Relaxed structures: Fm-3m Ag(100) on Pnma PtSi(011)

14 cells of Ag(100) on 3 of PtSi(011), with [01-2] along [11-1]; the film is strained by +2.5% and −2.3% in the plane and +0.0% along its normal. The learned potential PET-MAD placed the film on the substrate, for up to three pairs of terminations. DFT then relaxed up to 6 Å on each side of the interface, with the rest of the substrate held and the rest of the film rigid, and the same atoms of each slab alone.

The interface (Ag84Pt48Si48), relaxed in r2SCAN+rVV10:
180
Lattice="5.6106 6.9418 0 -11.2212 6.9418 0 0 0 36" pbc="T T F"
Si -0.97 3.049 6.545
Si -6.581 9.991 6.545
Si -0.97 9.991 6.545
Si -7.446 6.523 6.55
Si -1.835 6.523 6.55
Si 3.776 6.523 6.55
Pt -5.614 5.12 7.362
Pt -0.003 5.12 7.362
Pt -8.42 8.592 7.359
Pt -2.809 8.592 7.359
Pt 2.801 8.592 7.359
Pt -5.614 12.062 7.362
Pt -0.045 1.035 7.597
Pt -2.765 4.506 7.592
Pt 2.845 4.506 7.592
Pt -5.656 7.977 7.597
Pt -0.045 7.977 7.597
Pt -2.765 11.448 7.592
Si -4.596 3.086 8.323
Si 1.015 3.086 8.323
Si -9.436 6.558 8.328
Si -3.825 6.558 8.328
Si 1.786 6.558 8.328
Si -4.596 10.027 8.323
Si -1.773 1.318 9.475
Si -6.643 4.788 9.478
Si -1.032 4.788 9.478
Si -7.383 8.26 9.475
Si -1.773 8.26 9.475
Si -6.643 11.73 9.478
Pt -2.805 3.368 10.345
Pt -5.612 6.839 10.348
Pt -0.002 6.839 10.348
Pt -8.416 10.31 10.345
Pt -2.805 10.31 10.345
Pt -5.612 13.781 10.348
Pt 0.022 2.785 10.609
Pt -8.439 6.256 10.607
Pt -2.829 6.256 10.607
Pt 2.782 6.256 10.607
Pt -5.589 9.727 10.609
Pt 0.022 9.727 10.609
Si -4.616 4.842 11.482
Si 0.995 4.842 11.482
Si -9.411 8.313 11.482
Si -3.8 8.313 11.482
Si 1.81 8.313 11.482
Si -4.616 11.784 11.482
Si -1.794 3.123 12.545
Si -6.621 6.595 12.549
Si -1.004 6.602 12.549
Si 4.609 6.602 12.548
Si -7.399 10.07 12.542
Si -1.791 10.069 12.547
Pt -0.013 1.722 13.401
Pt -2.776 5.179 13.403
Pt 2.833 5.186 13.396
Pt -5.619 8.662 13.39
Pt -0.016 8.664 13.407
Pt -2.776 12.115 13.422
Pt -5.586 4.601 13.669
Pt 0.019 4.608 13.668
Pt -8.415 8.072 13.669
Pt -2.801 8.079 13.673
Pt 2.805 8.079 13.667
Pt -5.587 11.546 13.67
Si 1.771 3.185 14.541
Si -10.168 6.657 14.533
Si -4.56 6.656 14.501
Si 1.04 6.666 14.528
Si -3.847 3.174 14.581
Si -3.839 10.117 14.577
Si -1.009 1.475 15.67
Si -7.442 4.899 15.715
Si -1.816 4.922 15.682
Si 3.817 4.931 15.67
Si -6.622 8.396 15.65
Si -1.001 8.405 15.687
Pt 0.027 3.537 16.434
Pt -2.842 6.992 16.418
Pt 2.785 6.996 16.417
Pt -5.574 10.47 16.448
Pt -5.58 3.503 16.463
Pt -8.444 6.991 16.471
Pt -5.633 6.341 16.594
Pt -0.016 6.363 16.642
Pt -5.62 13.317 16.65
Pt -2.793 2.906 16.713
Pt -8.377 9.832 16.657
Pt -2.796 9.822 16.727
Si 1.003 1.525 17.463
Si 1.836 4.988 17.478
Si -4.695 8.386 17.475
Si -3.777 5.03 17.561
Si 1.003 8.41 17.567
Si -3.831 11.906 17.55
Ag -7.131 8.269 19.075
Ag -1.614 4.877 19.154
Ag 3.239 7.817 19.183
Ag -6.437 12.299 19.232
Ag -3.153 7.359 19.315
Ag -0.834 8.88 19.277
Ag -0.09 2.479 19.437
Ag -3.962 3.306 19.437
Ag -5.584 5.795 19.384
Ag 0.768 6.339 19.428
Ag -9.597 6.864 19.372
Ag -4.839 9.91 19.42
Ag -2.347 11.273 19.44
Ag 2.494 3.754 19.495
Ag -0.421 0.394 21.352
Ag -2.002 2.87 21.414
Ag -5.986 3.842 21.424
Ag 0.379 4.389 21.426
Ag -3.576 5.353 21.394
Ag 2.832 5.853 21.367
Ag -7.589 6.368 21.371
Ag -1.212 6.839 21.377
Ag -5.203 7.836 21.365
Ag 1.222 8.303 21.42
Ag -9.182 8.772 21.421
Ag -2.782 9.289 21.407
Ag -6.781 10.275 21.417
Ag -4.425 11.839 21.425
Ag 0.012 2.369 23.429
Ag -3.994 3.364 23.439
Ag 2.417 3.854 23.417
Ag -1.596 4.855 23.449
Ag -5.6 5.851 23.421
Ag 0.815 6.34 23.435
Ag -9.612 6.834 23.439
Ag -3.201 7.324 23.431
Ag 3.225 7.817 23.436
Ag -4.788 9.811 23.43
Ag -2.39 11.298 23.427
Ag -6.411 12.296 23.435
Ag -7.193 8.312 23.451
Ag -0.793 8.809 23.45
Ag -0.389 0.387 25.466
Ag -1.992 2.866 25.466
Ag -6 3.858 25.466
Ag 0.413 4.354 25.466
Ag -3.595 5.345 25.466
Ag 2.817 5.841 25.466
Ag -7.603 6.337 25.466
Ag -1.19 6.833 25.466
Ag -5.198 7.824 25.466
Ag 1.214 8.32 25.466
Ag -9.206 8.816 25.466
Ag -2.793 9.312 25.466
Ag -6.801 10.304 25.466
Ag -4.396 11.791 25.466
Ag 0.006 2.367 27.512
Ag -4.002 3.359 27.512
Ag 2.411 3.855 27.512
Ag -1.597 4.846 27.512
Ag -5.605 5.838 27.512
Ag 0.808 6.334 27.512
Ag -9.612 6.83 27.512
Ag -3.2 7.326 27.512
Ag 3.212 7.821 27.512
Ag -7.208 8.317 27.512
Ag -0.795 8.813 27.512
Ag -4.803 9.805 27.512
Ag -2.398 11.292 27.512
Ag -6.406 12.284 27.512
Ag -0.396 0.385 29.516
Ag -1.999 2.864 29.516
Ag -6.006 3.856 29.516
Ag 0.406 4.351 29.516
Ag -3.602 5.343 29.516
Ag 2.81 5.839 29.516
Ag -7.609 6.335 29.516
Ag -1.197 6.831 29.516
Ag -5.205 7.822 29.516
Ag 1.207 8.318 29.516
Ag -9.213 8.814 29.516
Ag -2.8 9.31 29.516
Ag -6.808 10.302 29.516
Ag -4.403 11.789 29.516

The strained slab of Fm-3m Ag(100) alone (Ag84), relaxed in r2SCAN+rVV10:
84
Lattice="5.6106 6.9418 0 -11.2212 6.9418 0 0 0 24" pbc="T T F"
Ag 0.014 2.352 6.929
Ag -3.993 3.344 6.929
Ag 2.419 3.84 6.929
Ag -1.589 4.831 6.929
Ag -5.596 5.823 6.929
Ag 0.816 6.319 6.929
Ag -9.604 6.815 6.929
Ag -3.192 7.311 6.929
Ag 3.22 7.806 6.929
Ag -7.199 8.302 6.929
Ag -0.787 8.798 6.929
Ag -4.795 9.79 6.929
Ag -2.39 11.277 6.929
Ag -6.398 12.269 6.929
Ag -0.386 0.368 8.934
Ag -1.989 2.847 8.934
Ag -5.996 3.839 8.934
Ag 0.416 4.335 8.934
Ag -3.592 5.326 8.934
Ag 2.82 5.822 8.934
Ag -7.599 6.318 8.934
Ag -1.187 6.814 8.934
Ag -5.195 7.806 8.934
Ag 1.217 8.301 8.934
Ag -9.202 8.797 8.934
Ag -2.79 9.293 8.934
Ag -6.798 10.285 8.934
Ag -4.393 11.772 8.934
Ag 0.017 2.351 10.98
Ag -3.99 3.343 10.98
Ag 2.422 3.839 10.98
Ag -1.586 4.83 10.98
Ag -5.593 5.822 10.98
Ag 0.819 6.318 10.98
Ag -9.601 6.814 10.98
Ag -3.189 7.31 10.98
Ag 3.223 7.806 10.98
Ag -7.196 8.301 10.98
Ag -0.784 8.797 10.98
Ag -4.792 9.789 10.98
Ag -2.387 11.277 10.98
Ag -6.395 12.268 10.98
Ag -0.381 0.369 13.02
Ag -1.984 2.848 13.02
Ag -5.992 3.84 13.02
Ag 0.42 4.335 13.02
Ag -3.587 5.327 13.02
Ag 2.825 5.823 13.02
Ag -7.595 6.319 13.02
Ag -1.183 6.815 13.02
Ag -5.19 7.806 13.02
Ag 1.222 8.302 13.02
Ag -9.198 8.798 13.02
Ag -2.786 9.294 13.02
Ag -6.793 10.286 13.02
Ag -4.389 11.773 13.02
Ag 0.014 2.349 15.066
Ag -3.994 3.341 15.066
Ag 2.418 3.837 15.066
Ag -1.589 4.828 15.066
Ag -5.597 5.82 15.066
Ag 0.815 6.316 15.066
Ag -9.604 6.811 15.066
Ag -3.192 7.307 15.066
Ag 3.22 7.803 15.066
Ag -7.2 8.299 15.066
Ag -0.788 8.795 15.066
Ag -4.795 9.787 15.066
Ag -2.391 11.274 15.066
Ag -6.398 12.266 15.066
Ag -0.388 0.367 17.071
Ag -1.991 2.846 17.071
Ag -5.999 3.837 17.071
Ag 0.413 4.333 17.071
Ag -3.594 5.325 17.071
Ag 2.818 5.821 17.071
Ag -7.602 6.317 17.071
Ag -1.19 6.812 17.071
Ag -5.197 7.804 17.071
Ag 1.215 8.3 17.071
Ag -9.205 8.796 17.071
Ag -2.793 9.292 17.071
Ag -6.8 10.283 17.071
Ag -4.396 11.771 17.071
